Relaxed structures from a DFT study of interstitial F in amorphous In-Ga oxide (In:Ga = 1:2)

They can include metastable forms and reference structures, such as a clean host or a free molecule. Learned potentials proposed many of the starting structures, and made any amorphous part.

A periodic cell (FGa48In24O108, charge -1), relaxed in r2SCAN:
181
Lattice="13.0655 0 0 0 13.0655 0 0 0 13.0655" pbc="T T T"
O 4.21 7.658 0.148
O 6.892 8.176 0.298
O 8.607 10.36 0.309
Ga 1.894 10.106 0.449
O 7.606 3.957 0.475
O 12.212 8.096 0.539
Ga 7.596 2.085 0.558
O 3.79 2.691 0.723
O 9.417 1.904 0.856
O 1.26 0.813 0.963
O 11.682 5.334 1.049
Ga 0.58 5.276 1.244
O 11.358 10.938 1.219
O 2.806 5.776 1.311
In 3.336 0.535 1.412
Ga 12.747 12.263 1.437
O 7.848 12.462 1.382
O 6.229 6.108 1.559
Ga 9.461 11.299 1.703
O 11.783 2.518 1.802
Ga 3.172 4.025 1.805
O 2.086 8.79 1.752
O 1.299 11.306 1.806
Ga 3.368 7.47 1.87
O 1.343 3.764 1.954
Ga 7.498 4.876 2.033
O 5.534 9.523 2.018
O 6.52 1.776 2.136
Ga 6.477 7.902 2.293
Ga 10.452 1.401 2.373
Ga 12.512 8.041 2.353
O 4.895 12.42 2.409
O 0.475 6.529 2.63
In 0.582 2.031 2.737
Ga 10.853 5.617 2.719
Ga 6.664 13.027 2.652
O 9.128 5.133 2.813
O 10.066 12.695 2.826
F 9.085 9.945 2.944
O 12.662 0.11 3.031
O 10.84 7.482 2.975
Ga 4.755 10.69 3.164
O 2.607 1.134 3.3
O 4.524 7.326 3.283
O 4.114 3.708 3.394
Ga 1.552 10.292 3.362
Ga 5.766 2.827 3.487
O 7.774 7.584 3.54
O 13.042 9.312 3.517
O 6.888 4.224 3.664
O 11.8 4.711 4.002
Ga 9.452 8.299 4.025
O 10.13 1.982 4.139
O 3.22 10.226 4.07
O 7.564 12.714 4.204
In 0.544 5.762 4.573
O 12.79 2.065 4.742
Ga 13.06 0.129 4.847
O 5.458 1.601 4.838
O 1.62 4.045 4.803
In 8.238 5.482 4.78
O 5.594 10.913 4.771
In 9.569 0.126 4.875
O 0.854 11.365 4.886
Ga 4.036 7.013 5.028
In 3.42 0.775 5.15
Ga 11.194 3.291 5.06
Ga 3.391 4.038 5.118
In 12.095 10.283 5.129
O 2.185 7.102 5.184
O 10.263 9.503 5.205
O 9.588 6.948 5.396
Ga 7.181 11.427 5.537
O 9.567 4.141 5.766
O 11.62 12.424 5.831
O 4.426 5.345 5.863
O 1.411 0.568 6.021
O 7.541 9.556 5.966
O 4.923 8.208 6.092
O 6.942 6.28 6.201
O 12.606 6.507 6.226
In 4.287 10.179 6.216
O 3.249 2.603 6.322
O 8.971 11.793 6.285
Ga 6.512 1.553 6.38
O 8.398 1.477 6.498
In 0.96 2.688 6.498
Ga 6.69 8.046 6.601
O 3.723 12.303 6.569
Ga 10.784 6.792 6.729
O 6.832 3.535 6.802
O 12.059 3.5 6.804
O 13 9.396 6.781
In 1.68 11.647 6.949
O 6.581 12.617 6.906
In 1.435 7.883 6.976
Ga 8.674 3.259 7.059
In 9.236 9.803 7.121
Ga 5.863 5.096 7.203
O 2.542 9.734 7.34
O 1.468 4.646 7.538
O 5.391 1.44 7.828
Ga 11.656 12.356 7.794
Ga 12.817 5.286 7.891
O 10.447 8.227 7.867
Ga 5.022 12.571 8.037
Ga 3.941 2.469 8.125
O 10.977 5.603 8.118
In 8.495 12.962 8.053
O 5.104 10.631 8.175
O 10.855 10.728 8.232
O 10.556 0.637 8.278
O 3.085 7.216 8.275
Ga 11.972 9.183 8.276
O 7.198 8.343 8.358
O 0.29 12.046 8.369
O 0.393 1.933 8.505
O 4.274 4.259 8.488
Ga 2.752 5.434 8.62
O 0.279 7.055 8.607
In 11.517 2.557 8.715
O 9.532 3.258 8.688
O 3.055 1.037 8.793
O 6.409 5.738 8.858
O 8.289 11.016 8.926
O 7.725 1.143 9.548
In 3.241 9.043 9.457
Ga 1.584 1.357 9.741
O 12.443 4.335 9.712
Ga 7.602 7.123 9.711
In 6.53 10.032 9.672
O 12.861 9.359 9.841
O 5.353 12.702 9.896
Ga 10.872 5.61 9.994
O 2.548 10.96 10.048
O 9.12 6.178 10.087
Ga 8.83 2.45 10.202
O 2.094 5.259 10.302
In 5.744 4.518 10.402
Ga 0.366 7.652 10.36
In 9.79 10.613 10.369
In 0.481 11.291 10.423
Ga 6.231 1.09 10.643
O 11.504 11.888 10.614
O 5.035 2.523 10.726
O 4.905 9.172 10.693
O 8.036 8.86 10.763
O 7.644 3.593 10.932
O 0.974 0.207 11.019
O 11.929 6.813 11.043
O 10.391 1.881 11.064
O 2.105 2.662 11.062
Ga 0.764 4.143 11.083
O 2.015 8.024 11.067
In 4.016 11.814 11.261
O 6.795 6.321 11.355
Ga 10.703 0.113 11.638
O 9.085 12.302 11.552
O 10.515 4.729 11.791
O 10.482 9.274 11.768
O 6.177 11.176 11.909
Ga 3.683 2.293 11.975
O 4.572 5.207 12.036
In 8.509 5.259 11.965
In 2.786 6.312 12.047
O 12.857 2.866 12.104
O 3.775 0.477 12.406
O 6.956 0.902 12.354
O 0.428 10.429 12.434
Ga 0.446 1.208 12.461
O 0.894 5.425 12.516
Ga 8.637 8.671 12.553
Ga 7.626 12.018 12.664
Ga 11.215 6.639 12.763
Ga 5.733 6.532 12.865
In 5.305 9.521 12.879
Ga 11.802 9.785 12.886
In 11.005 3.105 12.997
O 9.402 6.986 13.011
O 3.523 10.703 12.999
O 11.934 0.279 13.06

A periodic cell (FGa48In24O108, charge -1), relaxed in HSE06:
181
Lattice="13.0655 0 0 0 13.0655 0 0 0 13.0655" pbc="T T T"
O 4.21 7.657 0.143
O 6.888 8.196 0.28
O 8.606 10.355 0.305
Ga 1.882 10.103 0.434
O 7.604 3.97 0.484
O 12.192 8.098 0.546
Ga 7.592 2.099 0.559
O 3.787 2.701 0.722
O 9.408 1.927 0.871
O 1.294 0.848 0.958
O 11.686 5.35 1.068
O 11.338 10.929 1.204
Ga 0.575 5.27 1.26
O 2.809 5.772 1.298
In 3.353 0.558 1.419
Ga 12.712 12.239 1.443
O 7.848 12.452 1.381
O 6.248 6.14 1.554
O 2.079 8.79 1.734
Ga 9.454 11.297 1.698
O 11.783 2.501 1.781
Ga 3.167 4.027 1.812
O 1.268 11.3 1.782
Ga 3.364 7.471 1.863
O 1.343 3.772 1.991
Ga 7.497 4.894 2.036
O 5.527 9.515 2.02
O 6.523 1.779 2.141
Ga 6.528 7.934 2.251
Ga 10.442 1.412 2.372
Ga 12.521 8.038 2.353
O 4.905 12.418 2.408
O 0.481 6.529 2.645
Ga 6.668 13.028 2.646
In 0.582 2.015 2.711
Ga 10.851 5.622 2.729
O 9.119 5.162 2.824
O 10.07 12.703 2.812
F 9.094 9.958 2.947
O 12.678 0.101 3.023
O 10.856 7.482 2.987
Ga 4.762 10.69 3.169
O 2.623 1.125 3.303
O 4.477 7.308 3.292
Ga 1.552 10.306 3.345
O 4.115 3.709 3.397
Ga 5.77 2.833 3.491
O 7.787 7.615 3.527
O 13.044 9.327 3.502
O 6.891 4.231 3.659
O 11.797 4.713 4.004
Ga 9.467 8.294 4.023
O 10.142 1.966 4.145
O 3.215 10.251 4.051
O 7.563 12.703 4.198
In 0.538 5.771 4.586
O 12.809 2.065 4.717
Ga 13.062 0.133 4.841
O 5.46 1.612 4.842
O 1.623 4.077 4.839
In 8.24 5.481 4.789
O 5.594 10.897 4.782
In 9.565 0.113 4.854
O 0.854 11.364 4.887
Ga 11.197 3.288 5.049
Ga 4.022 7.021 5.035
Ga 3.395 4.049 5.12
In 12.117 10.271 5.129
In 3.419 0.785 5.152
O 2.174 7.1 5.226
O 10.28 9.51 5.189
O 9.589 6.946 5.396
Ga 7.173 11.433 5.545
O 9.557 4.131 5.759
O 11.628 12.418 5.82
O 4.429 5.352 5.867
O 1.412 0.572 6.012
O 7.543 9.567 6.006
O 4.92 8.216 6.091
O 6.944 6.283 6.202
O 12.594 6.486 6.235
In 4.295 10.185 6.236
O 3.245 2.607 6.31
O 8.971 11.806 6.276
Ga 6.512 1.559 6.382
O 8.393 1.476 6.5
In 0.955 2.693 6.487
Ga 6.685 8.047 6.605
O 3.724 12.316 6.567
Ga 10.783 6.787 6.732
O 6.835 3.536 6.806
O 12.05 3.477 6.782
O 13.002 9.37 6.772
In 1.69 11.659 6.933
O 6.59 12.633 6.906
In 1.456 7.901 6.999
Ga 8.673 3.252 7.057
In 9.268 9.823 7.089
Ga 5.868 5.095 7.206
O 2.549 9.754 7.347
O 1.456 4.637 7.564
O 5.382 1.446 7.82
O 10.451 8.238 7.845
Ga 11.665 12.357 7.78
Ga 12.822 5.306 7.902
Ga 5.033 12.584 8.038
In 8.502 12.964 8.048
Ga 3.935 2.479 8.108
O 10.984 5.605 8.128
O 5.134 10.659 8.161
O 10.864 10.731 8.216
O 10.563 0.632 8.272
O 3.07 7.224 8.314
Ga 11.975 9.187 8.267
O 0.297 12.027 8.35
O 7.15 8.306 8.373
O 0.384 1.933 8.493
O 4.26 4.262 8.487
Ga 2.741 5.432 8.638
O 0.286 7.059 8.609
In 11.518 2.564 8.674
O 9.534 3.234 8.685
O 3.044 1.069 8.791
O 6.416 5.704 8.87
O 8.299 11.014 8.921
In 3.219 9.03 9.508
O 7.727 1.13 9.553
In 6.537 10.001 9.636
Ga 1.572 1.369 9.736
O 12.43 4.326 9.718
Ga 7.6 7.101 9.719
O 12.869 9.357 9.827
O 5.326 12.725 9.904
Ga 10.876 5.601 10.005
O 9.122 6.16 10.091
O 2.547 10.944 10.08
Ga 8.832 2.437 10.203
O 2.085 5.243 10.318
In 5.756 4.508 10.419
Ga 0.355 7.652 10.362
In 9.789 10.63 10.361
In 0.48 11.291 10.414
O 11.503 11.889 10.598
Ga 6.232 1.089 10.652
O 8.028 8.851 10.747
O 4.908 9.198 10.682
O 5.047 2.529 10.756
O 7.657 3.589 10.938
O 0.968 0.206 11.003
O 10.369 1.865 11.094
O 2.096 2.649 11.077
Ga 0.751 4.132 11.093
O 11.93 6.804 11.052
O 2.002 7.994 11.078
In 4.023 11.812 11.27
O 6.806 6.31 11.367
Ga 10.711 0.102 11.638
O 9.096 12.289 11.566
O 10.475 9.291 11.749
O 10.515 4.727 11.819
O 6.162 11.186 11.931
Ga 3.678 2.28 11.978
O 4.575 5.229 12.02
In 8.514 5.254 11.968
O 12.848 2.841 12.096
In 2.776 6.289 12.058
O 3.779 0.471 12.421
O 6.97 0.908 12.357
O 0.417 10.405 12.415
Ga 0.461 1.193 12.46
O 0.893 5.399 12.533
Ga 8.637 8.677 12.529
Ga 7.625 12.01 12.665
Ga 11.209 6.631 12.772
Ga 5.728 6.539 12.862
In 5.295 9.525 12.875
Ga 11.793 9.777 12.877
In 11.002 3.079 12.98
O 9.399 6.993 12.992
O 3.513 10.686 12.983
O 11.955 0.252 13.054
